Relaxed structures from a DFT study of interstitial H at the coincidence interface of Al3Sc(111) with Si-terminated 3C-SiC(111)

They can include metastable forms and reference structures, such as a clean host or a free molecule. Learned potentials proposed many of the starting structures, and made any amorphous part.

A periodic cell (Al81HSc27), relaxed in r2SCAN:
109
Lattice="12.2598 0 0 0 12.2598 0 0 0 12.2598" pbc="T T T"
Sc 0.019 0.017 0.016
Sc 8.175 0.002 0.001
Al 6.133 2.044 0
Sc 0.003 8.176 0.001
Sc 8.176 8.176 -0.001
Al 10.22 10.22 0.006
H 1.12 1.121 1.13
Al 6.133 0 2.043
Al 4.067 2.037 2.036
Al 8.178 2.046 2.045
Al 2.037 4.066 2.035
Al 6.124 4.085 2.039
Al 10.197 4.112 2.045
Al -0.001 6.133 2.043
Al 4.085 6.124 2.039
Al 8.167 6.133 2.042
Al 2.046 8.179 2.045
Al 6.132 8.167 2.042
Al 10.214 8.173 2.045
Al 4.111 10.197 2.045
Al 8.172 10.214 2.044
Al 12.144 2.087 2.084
Al 12.257 10.214 2.051
Al 2.087 12.145 2.084
Al 10.213 12.258 2.051
Al 2.037 2.036 4.068
Al 6.124 2.04 4.085
Al 10.197 2.047 4.111
Sc 4.08 4.081 4.081
Sc 8.162 4.09 4.088
Sc 12.252 4.087 4.086
Al 2.04 6.124 4.085
Al 6.128 6.128 4.082
Al 10.211 6.132 4.091
Sc 4.089 8.161 4.088
Sc 8.172 8.173 4.087
Sc 12.258 8.171 4.088
Al 2.046 10.196 4.111
Al 6.131 10.21 4.091
Al 10.212 10.213 4.091
Sc 4.087 12.252 4.086
Sc 8.17 12.258 4.088
Sc 12.252 12.252 4.106
Al 2.044 0.001 6.133
Al 0 2.044 6.133
Al 4.085 2.041 6.124
Al 8.166 2.043 6.132
Al 2.04 4.085 6.124
Al 6.128 4.083 6.127
Al 10.21 4.092 6.13
Al 4.082 6.128 6.127
Al 8.171 6.131 6.13
Al 12.257 6.132 6.131
Al 2.043 8.166 6.132
Al 6.131 8.171 6.13
Al 10.216 8.174 6.132
Al 4.092 10.211 6.13
Al 8.173 10.215 6.132
Al 12.258 10.213 6.136
Al 6.132 12.257 6.131
Al 10.213 12.258 6.136
Sc 0.002 0.002 8.175
Sc 8.176 0 8.175
Al 2.046 2.046 8.177
Al 6.132 2.043 8.165
Al 10.214 2.046 8.172
Sc 4.089 4.089 8.161
Sc 8.172 4.088 8.172
Sc 12.258 4.09 8.17
Al 2.043 6.132 8.166
Al 6.131 6.131 8.17
Al 10.216 6.133 8.173
Sc 0 8.176 8.175
Sc 4.088 8.172 8.171
Sc 8.176 8.176 8.175
Al 2.046 10.214 8.172
Al 6.133 10.216 8.172
Al 10.219 10.219 8.176
Sc 4.09 12.258 8.169
Al 10.22 0.007 10.219
Al 4.111 2.047 10.196
Al 8.172 2.046 10.214
Al 12.258 2.052 10.212
Al 2.046 4.111 10.196
Al 6.131 4.091 10.209
Al 10.212 4.093 10.212
Al 4.092 6.131 10.21
Al 8.174 6.133 10.214
Al 12.258 6.137 10.213
Al 2.046 8.172 10.214
Al 6.133 8.174 10.215
Al 10.219 8.177 10.218
Al 0.007 10.22 10.219
Al 4.093 10.212 10.211
Al 8.177 10.219 10.217
Al 2.052 12.258 10.212
Al 6.136 12.257 10.212
Al 2.085 2.086 12.146
Al 10.213 2.052 12.256
Sc 4.087 4.087 12.251
Sc 8.17 4.09 12.257
Sc 12.253 4.106 12.252
Al 2.044 6.133 12.259
Al 6.132 6.132 12.255
Al 10.214 6.137 12.257
Sc 4.089 8.17 12.258
Al 2.052 10.213 12.256
Al 6.137 10.213 12.257
Sc 4.106 12.253 12.251

A periodic cell (Al81HSc27), relaxed in r2SCAN:
109
Lattice="12.2598 0 0 0 12.2598 0 0 0 12.2598" pbc="T T T"
Sc 0.047 0.01 0.02
Sc 4.021 0.009 0.02
Al 6.12 2.035 0.007
Al 10.208 2.036 0.008
Sc 4.085 4.084 0.006
Sc 8.164 4.084 0.007
Sc 12.243 4.084 0.007
Al 2.034 6.121 0.01
Al 6.125 6.127 0.008
Al 10.203 6.127 0.008
Sc 4.082 8.161 0.008
Sc 8.164 8.172 0.008
Sc 12.246 8.16 0.008
Al 6.113 10.221 0.009
Al 10.215 10.22 0.01
Sc 8.164 12.257 0.008
H 2.035 0.419 0.437
Al 8.164 2.038 2.048
Al 8.164 10.217 2.049
Al 6.12 12.257 2.046
Al 10.208 12.258 2.047
Al 4.092 2.057 2.068
Al 12.236 2.058 2.068
Al 2.034 4.081 2.063
Al 6.123 4.085 2.054
Al 10.204 4.085 2.054
Al 4.079 6.125 2.054
Al 8.163 6.128 2.052
Al 12.249 6.125 2.054
Al 2.034 8.166 2.056
Al 6.123 8.169 2.052
Al 10.205 8.169 2.052
Al 4.077 10.205 2.053
Al 12.251 10.205 2.052
Al 2.034 12.187 2.177
Al 6.123 2.044 4.095
Al 10.204 2.044 4.095
Al 2.034 2.053 4.093
Sc 4.08 4.09 4.1
Sc 8.164 4.083 4.093
Sc 12.248 4.09 4.1
Al 2.034 6.128 4.097
Al 6.124 6.128 4.096
Al 10.203 6.128 4.096
Sc 4.082 8.167 4.097
Sc 8.164 8.173 4.092
Sc 12.246 8.167 4.097
Al 2.034 10.192 4.124
Al 6.123 10.213 4.093
Al 10.205 10.213 4.093
Sc 4.086 12.257 4.094
Sc 8.164 12.257 4.094
Sc 12.242 12.257 4.095
Al 2.034 0.002 6.131
Al 4.079 2.044 6.136
Al 8.163 2.042 6.138
Al 12.249 2.044 6.136
Al 2.034 4.086 6.138
Al 6.124 4.086 6.138
Al 10.203 4.086 6.138
Al 4.082 6.129 6.138
Al 8.164 6.129 6.139
Al 12.245 6.129 6.138
Al 2.034 8.165 6.14
Al 6.124 8.171 6.138
Al 10.204 8.171 6.139
Al 4.081 10.211 6.138
Al 8.164 10.215 6.138
Al 12.247 10.211 6.138
Al 6.126 12.258 6.137
Al 10.202 12.258 6.138
Al 2.034 2.046 8.175
Al 6.122 2.042 8.179
Al 10.205 2.042 8.18
Sc 4.082 4.087 8.176
Sc 8.164 4.082 8.184
Sc 12.246 4.087 8.176
Al 2.034 6.13 8.174
Al 6.123 6.129 8.181
Al 10.204 6.129 8.181
Sc 4.08 8.17 8.179
Sc 8.164 8.175 8.186
Sc 12.248 8.17 8.18
Al 2.034 10.21 8.174
Al 6.122 10.215 8.182
Al 10.206 10.215 8.183
Sc 4.082 12.257 8.17
Sc 8.164 12.258 8.183
Sc 12.245 12.258 8.17
Al 6.113 -0.001 10.23
Al 10.214 0 10.23
Al 4.077 2.042 10.214
Al 8.164 2.038 10.227
Al 12.25 2.042 10.214
Al 2.034 4.113 10.203
Al 6.122 4.082 10.222
Al 10.206 4.083 10.223
Al 4.081 6.128 10.221
Al 8.164 6.128 10.225
Al 12.247 6.128 10.221
Al 2.034 8.165 10.22
Al 6.122 8.172 10.225
Al 10.206 8.173 10.225
Al 4.078 10.213 10.223
Al 8.164 10.218 10.228
Al 12.249 10.213 10.223
Al 2.033 12.239 10.164
Al 2.034 2.164 12.193
Al 2.034 10.153 12.247

A periodic cell (Al81HSc27), relaxed in r2SCAN:
109
Lattice="12.2598 0 0 0 12.2598 0 0 0 12.2598" pbc="T T T"
Sc 8.17 0 -0.001
Al 2.041 2.045 0.026
Sc 8.171 4.088 -0.001
Sc 4.083 8.174 0
Sc 12.257 8.174 0
Al 2.042 0.028 2.044
Al 10.213 0 2.043
Al 0.023 2.045 2.043
H 2.041 2.044 2.042
Al 4.058 2.042 2.042
Al 8.171 2.044 2.043
Al 2.04 4.059 2.042
Al 6.129 4.088 2.042
Al 10.213 4.09 2.043
Al 4.088 6.13 2.042
Al 8.171 6.13 2.043
Al 12.254 6.131 2.043
Al 2.041 8.174 2.042
Al 6.128 8.175 2.042
Al 10.213 8.173 2.043
Al 4.087 10.217 2.042
Al 8.17 10.218 2.042
Al 12.254 10.217 2.043
Al 6.128 12.258 2.042
Sc 8.17 0 4.086
Al 2.041 2.043 4.059
Al 6.128 2.043 4.088
Al 10.214 2.044 4.089
Sc 4.09 4.093 4.091
Sc 8.171 4.087 4.086
Sc 12.252 4.093 4.091
Al 2.041 6.13 4.089
Al 6.13 6.132 4.087
Al 10.212 6.132 4.088
Sc 4.084 8.173 4.085
Sc 8.171 8.174 4.087
Sc 12.258 8.174 4.085
Al 2.041 10.217 4.089
Al 6.13 10.215 4.088
Al 10.212 10.215 4.088
Sc 4.089 12.254 4.091
Sc 12.252 12.255 4.091
Al 2.041 -0.001 6.13
Al 10.211 0 6.131
Al 4.087 2.044 6.129
Al 8.17 2.044 6.129
Al 12.255 2.044 6.13
Al 2.041 4.088 6.13
Al 6.13 4.088 6.131
Al 10.212 4.088 6.131
Al 4.085 6.133 6.131
Al 8.172 6.13 6.129
Al 12.255 6.133 6.131
Al 2.041 8.174 6.129
Al 6.128 8.175 6.129
Al 10.215 8.173 6.129
Al 4.085 10.214 6.131
Al 8.17 10.217 6.13
Al 12.256 10.214 6.132
Al 6.13 12.259 6.131
Sc 4.084 0.001 8.172
Sc 12.257 0.001 8.173
Al 2.041 2.044 8.173
Al 6.128 2.043 8.173
Al 10.213 2.044 8.172
Sc 4.085 4.087 8.172
Sc 8.17 4.089 8.173
Sc 12.257 4.087 8.173
Al 2.04 6.13 8.173
Al 6.128 6.131 8.173
Al 10.214 6.131 8.173
Sc 4.085 8.173 8.172
Sc 8.171 8.174 8.172
Sc 12.256 8.174 8.173
Al 2.041 10.217 8.172
Al 6.127 10.217 8.172
Al 10.213 10.217 8.172
Sc 8.171 12.258 8.172
Al 2.041 0 10.215
Al 6.129 -0.001 10.214
Al 10.211 0 10.214
Al 4.086 2.044 10.215
Al 8.171 2.044 10.216
Al 12.254 2.044 10.216
Al 2.041 4.089 10.215
Al 6.13 4.088 10.214
Al 10.211 4.089 10.214
Al 4.085 6.133 10.213
Al 8.171 6.131 10.215
Al 12.256 6.133 10.214
Al 2.041 8.173 10.216
Al 6.126 8.174 10.216
Al 10.213 8.173 10.216
Al 4.087 10.215 10.214
Al 8.169 10.217 10.216
Al 12.256 10.215 10.214
Al 6.128 2.044 12.256
Al 10.213 2.044 12.257
Sc 4.089 4.093 12.254
Sc 12.252 4.093 12.254
Al 2.04 6.13 12.256
Al 6.13 6.132 12.257
Al 10.211 6.133 12.257
Sc 8.171 8.174 12.258
Al 2.041 10.217 12.256
Al 6.129 10.215 12.257
Al 10.211 10.216 12.258
Sc 4.089 12.255 12.254
Sc 12.252 12.255 12.254

A periodic cell (Al72C52HSc24Si52), relaxed in r2SCAN with the first 42 atoms held:
201
Lattice="11.5584 0 0 -5.7792 10.0099 0 -5.7792 3.3366 24.418" pbc="T T T"
Si -1.353 5.386 20.948
Si -3.546 7.731 20.938
Si -0.467 8.432 20.938
Si -5.741 10.021 20.948
Si -2.613 10.748 20.938
Si 0.468 11.504 20.948
Si 0.934 3.042 20.951
Si 4.047 3.822 20.981
Si -4.425 4.646 20.951
Si 1.764 6.127 20.981
Si -6.657 6.952 20.981
Si 2.645 9.213 20.951
Si -7.988 12.307 20.989
C -3.136 5.917 21.523
C -0.034 6.62 21.521
C -5.331 8.262 21.521
C -2.209 8.97 21.458
C 0.899 9.693 21.523
C -4.389 11.3 21.523
C -1.26 12.028 21.521
C -0.912 3.6 21.637
C 2.263 4.311 21.634
C -6.189 5.163 21.634
C 3.079 7.427 21.634
C -7.508 10.533 21.637
C -9.764 12.778 21.637
Sc -5.177 3.928 23.545
Al -2.055 3.921 23.535
Sc 0.688 4.052 23.545
Al -0.542 6.639 23.52
Al -5.061 8.692 23.52
Sc -7.916 8.92 23.545
Al -6.658 11.362 23.535
Al -9.471 11.628 23.535
Al -1.023 11.58 23.52
Al 3.391 4.073 23.639
Al -6.547 6.259 23.639
Al -3.393 6.317 23.55
Al 2.309 6.569 23.639
Al 0.681 9.271 23.55
Al -3.914 11.323 23.55
Sc -2.209 8.97 23.655
Al 5.039 1.482 1.446
Al -0.757 6.435 1.446
Al -5.129 8.975 1.444
Al -0.744 1.414 1.513
Al 2.146 1.411 1.453
Al 7.855 1.466 1.513
Sc 0.727 3.88 1.459
Al -2.179 4.003 1.515
Al 3.622 3.962 1.515
Sc 6.509 4.043 1.459
Al 2.1 6.42 1.516
Al -3.62 6.506 1.454
Al 4.989 6.509 1.515
Sc -2.209 8.967 1.488
Al 0.627 8.976 1.454
Sc 3.476 8.968 1.458
Al 0.691 2.278 3.834
Sc 3.583 2.28 3.814
Al 6.462 2.305 3.844
Sc 9.35 2.292 3.796
Al -0.754 4.786 3.845
Al 7.912 4.81 3.833
Al -2.209 7.292 3.841
Sc 0.666 7.292 3.815
Sc 6.464 7.313 3.814
Al -3.656 9.801 3.841
Al -0.761 9.8 3.839
Al 2.108 9.798 3.834
Al 5.003 9.794 3.843
Al 2.138 4.784 3.855
Al 5.018 4.809 3.857
Al 3.556 7.292 3.857
Al -0.762 3.135 6.155
Al 2.131 3.134 6.2
Al 5.01 3.116 6.212
Al 7.893 3.119 6.155
Sc -2.228 5.647 6.219
Al 0.675 5.633 6.211
Al 6.446 5.625 6.203
Al -3.659 8.131 6.208
Al -0.767 8.12 6.205
Al 2.13 8.118 6.202
Al 5.023 8.128 6.208
Sc -5.068 10.633 6.212
Al -2.202 10.633 6.206
Sc 0.668 10.603 6.214
Al 3.578 10.621 6.153
Sc 3.569 5.626 6.257
Al 7.895 1.405 8.456
Al -0.72 1.464 8.452
Al -2.245 3.978 8.467
Al 5.022 1.423 8.6
Al 2.152 1.491 8.617
Al 3.564 3.95 8.615
Sc 6.44 3.903 8.559
Sc 0.642 3.995 8.555
Al -3.7 6.461 8.62
Al -0.797 6.463 8.604
Al 2.12 6.465 8.616
Al 5.021 6.46 8.615
Al 0.696 8.919 8.62
Al -5.077 8.981 8.599
Sc -2.211 8.961 8.558
Sc 3.623 8.971 8.556
Sc -2.202 2.259 10.571
Al 6.539 2.127 10.929
Al -0.936 4.792 10.929
Al -2.322 7.281 10.948
Al -0.706 9.704 10.949
Al -6.449 9.94 10.924
Al -3.606 9.898 10.949
Sc 3.667 2.282 11.008
Al 0.667 2.432 10.99
Al -3.783 4.702 10.984
Al 2.132 4.828 10.957
Al 4.968 4.785 10.954
Sc 0.622 7.212 11.008
Al 3.594 7.263 10.957
Sc -5.146 7.383 11.009
Al 2.254 9.731 10.978
H -2.332 2.811 12.274
Si 0.892 3.023 13.443
Si 4.014 3.864 13.425
Si -4.391 4.624 13.447
Si -1.278 5.359 13.44
Si 1.816 6.136 13.426
Si 4.881 6.905 13.426
Si -3.474 7.652 13.417
Si -0.437 8.537 13.415
Si 2.639 9.256 13.429
Si -5.797 9.972 13.423
Si -2.718 10.724 13.416
Si 0.456 11.584 13.436
Si -2.213 2.313 13.655
C 4.423 2.042 14.005
C 0.033 6.693 14.004
C -5.304 8.171 14.005
C 7.561 2.831 14.138
C -0.854 3.58 14.139
C 2.233 4.346 14.059
C 5.354 5.122 14.061
C -3.049 5.884 14.08
C 3.121 7.44 14.058
C -2.21 8.97 14.058
C 0.884 9.789 14.076
C -7.559 10.508 14.095
C -4.464 11.242 14.076
Si 0.027 6.686 15.936
Si -5.307 8.18 15.934
Si -1.347 12.051 15.936
Si -4.006 2.818 16.005
Si -0.863 3.597 16.006
Si 2.233 4.358 15.958
Si 5.344 5.117 15.959
Si -3.078 5.884 15.966
Si 3.131 7.433 15.955
Si -2.209 8.972 15.951
Si 0.899 9.764 15.962
Si -7.542 10.504 15.987
Si -4.45 11.268 15.963
C -1.753 7.179 16.547
C -3.99 9.474 16.546
C -0.884 10.263 16.546
C 2.665 2.558 16.554
C 5.768 3.319 16.569
C -2.656 4.093 16.592
C 0.465 4.89 16.569
C 3.57 5.637 16.567
C -4.873 6.392 16.555
C 1.357 7.957 16.554
C -7.084 8.705 16.557
C 2.24 11.027 16.586
C -6.213 11.799 16.586
Si -1.766 7.177 18.444
Si -3.984 9.486 18.443
Si -0.876 10.252 18.443
Si 2.682 2.556 18.456
Si 5.78 3.31 18.464
Si -2.657 4.09 18.473
Si 0.452 4.883 18.464
Si 3.57 5.636 18.467
Si -4.878 6.405 18.456
Si 1.348 7.944 18.456
Si -7.081 8.716 18.459
Si 2.244 11.024 18.47
Si -6.213 11.8 18.471
C -3.552 7.686 19.033
C -0.424 8.451 19.033
C -2.65 10.777 19.033
C 0.893 3.089 19.064
C 4.015 3.842 19.08
C -4.446 4.589 19.066
C -1.337 5.373 19.055
C 1.796 6.146 19.08
C -6.659 6.919 19.078
C 2.704 9.226 19.064
C -5.761 10.016 19.054
C 0.472 11.525 19.054
C -7.988 12.308 19.093

A periodic cell (Al72C52HSc24Si52), relaxed in r2SCAN with the first 42 atoms held:
201
Lattice="11.5584 0 0 -5.7792 10.0099 0 -5.7792 3.3366 24.418" pbc="T T T"
Si -1.353 5.386 20.948
Si -3.546 7.731 20.938
Si -0.467 8.432 20.938
Si -5.741 10.021 20.948
Si -2.613 10.748 20.938
Si 0.468 11.504 20.948
Si 0.934 3.042 20.951
Si 4.047 3.822 20.981
Si -4.425 4.646 20.951
Si 1.764 6.127 20.981
Si -6.657 6.952 20.981
Si 2.645 9.213 20.951
Si -7.988 12.307 20.989
C -3.136 5.917 21.523
C -0.034 6.62 21.521
C -5.331 8.262 21.521
C -2.209 8.97 21.458
C 0.899 9.693 21.523
C -4.389 11.3 21.523
C -1.26 12.028 21.521
C -0.912 3.6 21.637
C 2.263 4.311 21.634
C -6.189 5.163 21.634
C 3.079 7.427 21.634
C -7.508 10.533 21.637
C -9.764 12.778 21.637
Sc -5.177 3.928 23.545
Al -2.055 3.921 23.535
Sc 0.688 4.052 23.545
Al -0.542 6.639 23.52
Al -5.061 8.692 23.52
Sc -7.916 8.92 23.545
Al -6.658 11.362 23.535
Al -9.471 11.628 23.535
Al -1.023 11.58 23.52
Al 3.391 4.073 23.639
Al -6.547 6.259 23.639
Al -3.393 6.317 23.55
Al 2.309 6.569 23.639
Al 0.681 9.271 23.55
Al -3.914 11.323 23.55
Sc -2.209 8.97 23.655
Al -5.131 8.974 1.449
Al -0.746 1.412 1.52
Al 2.144 1.409 1.459
Al 5.038 1.479 1.452
Al 7.854 1.462 1.52
Sc 0.725 3.878 1.465
Al -2.181 4 1.521
Al 3.621 3.959 1.52
Sc 6.507 4.04 1.465
Al -0.759 6.432 1.451
Al 2.098 6.418 1.521
Al -3.622 6.503 1.46
Al 4.987 6.507 1.521
Sc -2.21 8.965 1.495
Al 0.626 8.973 1.459
Sc 3.476 8.967 1.465
Al 0.688 2.271 3.846
Sc 3.58 2.274 3.825
Sc 9.347 2.287 3.812
Al 7.91 4.804 3.844
Sc 0.663 7.287 3.824
Sc 6.461 7.307 3.824
Al 2.105 9.793 3.848
Al 6.46 2.298 3.857
Al -0.758 4.781 3.856
Al 2.135 4.779 3.864
Al 5.015 4.804 3.867
Al -2.211 7.287 3.853
Al 3.554 7.288 3.868
Al -3.661 9.796 3.854
Al -0.762 9.795 3.85
Al 5.001 9.79 3.858
Al -0.769 3.125 6.179
Al 2.125 3.127 6.212
Al 5.006 3.107 6.226
Al 7.89 3.109 6.179
Sc -2.233 5.638 6.234
Al 0.671 5.625 6.222
Al 6.442 5.616 6.215
Al -3.666 8.124 6.222
Al -0.769 8.113 6.219
Al 2.127 8.11 6.218
Al 5.019 8.12 6.223
Sc -5.077 10.627 6.236
Al -2.207 10.621 6.217
Sc 0.669 10.596 6.235
Al 3.574 10.613 6.18
Sc 3.566 5.619 6.269
Al 7.903 1.4 8.502
Al -0.738 1.463 8.504
Al -2.249 3.962 8.492
Al 5.017 1.411 8.615
Al 2.145 1.483 8.631
Al 3.555 3.939 8.626
Sc 6.435 3.89 8.578
Sc 0.632 3.989 8.57
Al 5.017 6.445 8.629
Al -3.706 6.454 8.63
Al -0.8 6.459 8.607
Al 2.109 6.452 8.63
Sc -2.217 8.948 8.574
Al 0.695 8.912 8.643
Al -5.085 8.974 8.621
Sc 3.62 8.954 8.581
Sc -2.22 2.307 10.68
Al 6.516 2.107 10.928
Al -0.901 4.779 10.933
Sc 3.658 2.267 11.024
Al 0.672 2.412 10.997
Al -3.85 4.697 10.988
Al 2.128 4.814 10.964
Al 4.927 4.776 10.958
Sc 0.596 7.185 11.04
Al 3.576 7.25 10.979
Al -2.341 7.263 10.954
Sc -5.157 7.366 11.025
Al -0.719 9.685 10.96
Al 2.252 9.729 11.005
Al -6.469 9.935 10.951
Al -3.618 9.888 10.955
H -2.341 3.869 11.821
Si -2.205 2.289 13.407
Si 0.893 3.031 13.443
Si 4.014 3.872 13.431
Si 1.824 6.144 13.438
Si 4.878 6.911 13.44
Si -3.475 7.658 13.425
Si -0.434 8.552 13.427
Si -5.81 9.971 13.448
Si -2.727 10.725 13.425
Si 0.453 11.594 13.434
Si -4.408 4.631 13.457
Si -1.248 5.386 13.457
Si 2.654 9.263 13.452
C 4.416 2.045 13.998
C 0.046 6.715 14.013
C -5.301 8.172 14.011
C 7.569 2.838 14.087
C -0.857 3.585 14.089
C 2.237 4.351 14.059
C 5.349 5.131 14.069
C -3.042 5.887 14.07
C 3.123 7.442 14.068
C -2.211 8.976 14.064
C 0.886 9.8 14.077
C -7.555 10.498 14.107
C -4.469 11.246 14.078
Si 0.032 6.692 15.944
Si -5.309 8.182 15.941
Si -1.347 12.055 15.935
Si -3.987 2.816 15.962
Si -0.875 3.588 15.963
Si 2.232 4.361 15.959
Si 5.344 5.118 15.964
Si -3.075 5.884 15.961
Si 3.135 7.438 15.965
Si -2.21 8.975 15.956
Si 0.902 9.771 15.963
Si -7.542 10.512 15.973
Si -4.452 11.272 15.964
C -1.752 7.181 16.547
C -3.99 9.477 16.549
C -0.884 10.267 16.547
C 2.666 2.561 16.553
C 5.776 3.317 16.556
C -2.653 4.092 16.575
C 0.46 4.888 16.557
C 3.57 5.638 16.572
C -4.87 6.392 16.555
C 1.36 7.963 16.558
C -7.082 8.707 16.564
C 2.242 11.032 16.577
C -6.214 11.804 16.578
Si -1.766 7.177 18.444
Si -3.985 9.488 18.445
Si -0.875 10.254 18.444
Si 2.682 2.558 18.455
Si 5.786 3.309 18.456
Si -2.656 4.089 18.462
Si 0.449 4.881 18.456
Si 3.57 5.636 18.469
Si -4.877 6.405 18.456
Si 1.35 7.947 18.458
Si -7.08 8.717 18.46
Si 2.245 11.028 18.463
Si -6.214 11.804 18.463
C -3.552 7.688 19.034
C -0.424 8.452 19.034
C -2.65 10.779 19.034
C 0.893 3.09 19.063
C 4.018 3.842 19.079
C -4.443 4.589 19.062
C -1.338 5.373 19.052
C 1.794 6.146 19.079
C -6.658 6.919 19.08
C 2.705 9.229 19.064
C -5.761 10.019 19.053
C 0.473 11.526 19.053
C -7.988 12.309 19.09

A periodic cell (Al72C52HSc24Si52), relaxed in r2SCAN with the first 42 atoms held:
201
Lattice="11.5584 0 0 -5.7792 10.0099 0 -5.7792 3.3366 24.418" pbc="T T T"
Si -1.353 5.386 20.948
Si -3.546 7.731 20.938
Si -0.467 8.432 20.938
Si -5.741 10.021 20.948
Si -2.613 10.748 20.938
Si 0.468 11.504 20.948
Si 0.934 3.042 20.951
Si 4.047 3.822 20.981
Si -4.425 4.646 20.951
Si 1.764 6.127 20.981
Si -6.657 6.952 20.981
Si 2.645 9.213 20.951
Si -7.988 12.307 20.989
C -3.136 5.917 21.523
C -0.034 6.62 21.521
C -5.331 8.262 21.521
C -2.209 8.97 21.458
C 0.899 9.693 21.523
C -4.389 11.3 21.523
C -1.26 12.028 21.521
C -0.912 3.6 21.637
C 2.263 4.311 21.634
C -6.189 5.163 21.634
C 3.079 7.427 21.634
C -7.508 10.533 21.637
C -9.764 12.778 21.637
Sc -5.177 3.928 23.545
Al -2.055 3.921 23.535
Sc 0.688 4.052 23.545
Al -0.542 6.639 23.52
Al -5.061 8.692 23.52
Sc -7.916 8.92 23.545
Al -6.658 11.362 23.535
Al -9.471 11.628 23.535
Al -1.023 11.58 23.52
Al 3.391 4.073 23.639
Al -6.547 6.259 23.639
Al -3.393 6.317 23.55
Al 2.309 6.569 23.639
Al 0.681 9.271 23.55
Al -3.914 11.323 23.55
Sc -2.209 8.97 23.655
Al -5.128 8.977 1.45
Al -0.743 1.415 1.522
Al 2.147 1.412 1.459
Al 5.041 1.482 1.451
Al 7.857 1.465 1.52
Sc 0.728 3.881 1.463
Al -2.178 4.004 1.522
Al 3.623 3.963 1.52
Sc 6.511 4.043 1.463
Al -0.757 6.435 1.452
Al 2.101 6.421 1.521
Al -3.619 6.507 1.46
Al 4.991 6.511 1.519
Sc -2.207 8.968 1.494
Al 0.629 8.976 1.46
Sc 3.478 8.97 1.462
Al 0.693 2.279 3.848
Sc 3.584 2.282 3.823
Sc 9.352 2.292 3.815
Al 7.917 4.812 3.843
Sc 0.668 7.292 3.825
Sc 6.465 7.315 3.824
Al 2.111 9.799 3.845
Al 6.465 2.304 3.854
Al -0.753 4.787 3.855
Al 2.14 4.786 3.863
Al 5.018 4.811 3.861
Al -2.206 7.294 3.852
Al 3.557 7.294 3.865
Al -3.656 9.803 3.852
Al -0.757 9.802 3.851
Al 5.004 9.795 3.857
Al -0.759 3.136 6.179
Al 2.135 3.134 6.214
Al 5.012 3.116 6.213
Al 7.903 3.119 6.175
Sc -2.224 5.644 6.239
Al 0.678 5.631 6.223
Al 6.452 5.63 6.205
Al -3.653 8.137 6.217
Al -0.76 8.121 6.217
Al 2.137 8.12 6.215
Al 5.028 8.131 6.221
Sc -5.073 10.64 6.241
Al -2.198 10.633 6.216
Sc 0.681 10.608 6.238
Al 3.582 10.621 6.177
Sc 3.574 5.627 6.267
Al 7.912 1.416 8.514
Al -0.736 1.479 8.514
Sc 6.436 3.918 8.535
Al -2.248 3.976 8.522
Al 5.022 1.427 8.598
Al 2.154 1.492 8.642
Al 3.571 3.946 8.627
Sc 0.651 3.997 8.569
Al -3.696 6.477 8.618
Al -0.791 6.461 8.621
Al 2.131 6.457 8.628
Al 5.028 6.457 8.629
Al 0.71 8.918 8.64
Al -5.07 8.99 8.623
Sc -2.203 8.966 8.568
Sc 3.634 8.962 8.572
Sc -2.218 2.287 10.701
Al 6.532 2.074 10.899
Al -0.914 4.792 10.942
Al 4.997 4.756 10.944
Al -6.437 9.934 10.947
Sc 3.71 2.264 11.045
Al 0.678 2.425 11.009
Al -3.74 4.749 10.968
Al 2.153 4.81 10.97
Sc 0.637 7.192 11.03
Al 3.612 7.238 10.967
Al -2.306 7.286 10.955
Sc -5.126 7.374 11.026
Al -0.7 9.671 10.96
Al 2.267 9.697 10.991
Al -3.598 9.894 10.959
H 7.856 3.042 11.633
Si -2.195 2.292 13.407
Si 4.009 3.87 13.437
Si -1.274 5.354 13.439
Si 1.82 6.135 13.435
Si 4.876 6.912 13.441
Si -3.471 7.654 13.426
Si -0.435 8.541 13.423
Si 2.65 9.264 13.45
Si -5.813 9.969 13.446
Si -2.733 10.721 13.426
Si 0.44 11.588 13.446
Si 0.887 3.03 13.452
Si -4.408 4.641 13.464
C 4.41 2.043 14
C 0.034 6.698 13.999
C -5.301 8.168 14.009
C 7.562 2.838 14.083
C -0.856 3.58 14.105
C 2.235 4.346 14.064
C 5.345 5.132 14.066
C -3.047 5.885 14.079
C 3.118 7.441 14.065
C -2.21 8.972 14.063
C 0.882 9.794 14.078
C -7.558 10.495 14.107
C -4.471 11.242 14.08
Si 0.028 6.684 15.936
Si -5.31 8.18 15.941
Si -1.35 12.053 15.937
Si -3.991 2.814 15.957
Si -0.875 3.584 15.971
Si 2.23 4.358 15.962
Si 5.342 5.116 15.964
Si -3.077 5.881 15.966
Si 3.133 7.436 15.963
Si -2.21 8.972 15.956
Si 0.9 9.767 15.963
Si -7.544 10.51 15.972
Si -4.455 11.269 15.965
C -1.753 7.178 16.547
C -3.991 9.474 16.549
C -0.886 10.264 16.547
C 2.663 2.558 16.555
C 5.773 3.316 16.556
C -2.657 4.089 16.576
C 0.459 4.886 16.561
C 3.568 5.636 16.572
C -4.872 6.39 16.556
C 1.356 7.958 16.554
C -7.083 8.704 16.563
C 2.239 11.03 16.575
C -6.216 11.799 16.581
Si -1.767 7.176 18.444
Si -3.985 9.486 18.445
Si -0.876 10.252 18.444
Si 2.681 2.556 18.456
Si 5.784 3.308 18.456
Si -2.658 4.087 18.462
Si 0.448 4.881 18.458
Si 3.569 5.635 18.47
Si -4.878 6.404 18.457
Si 1.348 7.944 18.456
Si -7.081 8.716 18.459
Si 2.243 11.027 18.462
Si -6.215 11.801 18.464
C -3.552 7.686 19.034
C -0.425 8.451 19.034
C -2.65 10.777 19.034
C 0.892 3.089 19.064
C 4.017 3.841 19.079
C -4.445 4.588 19.063
C -1.34 5.372 19.053
C 1.794 6.145 19.08
C -6.659 6.918 19.081
C 2.703 9.228 19.063
C -5.761 10.017 19.054
C 0.472 11.525 19.053
C -7.989 12.308 19.091
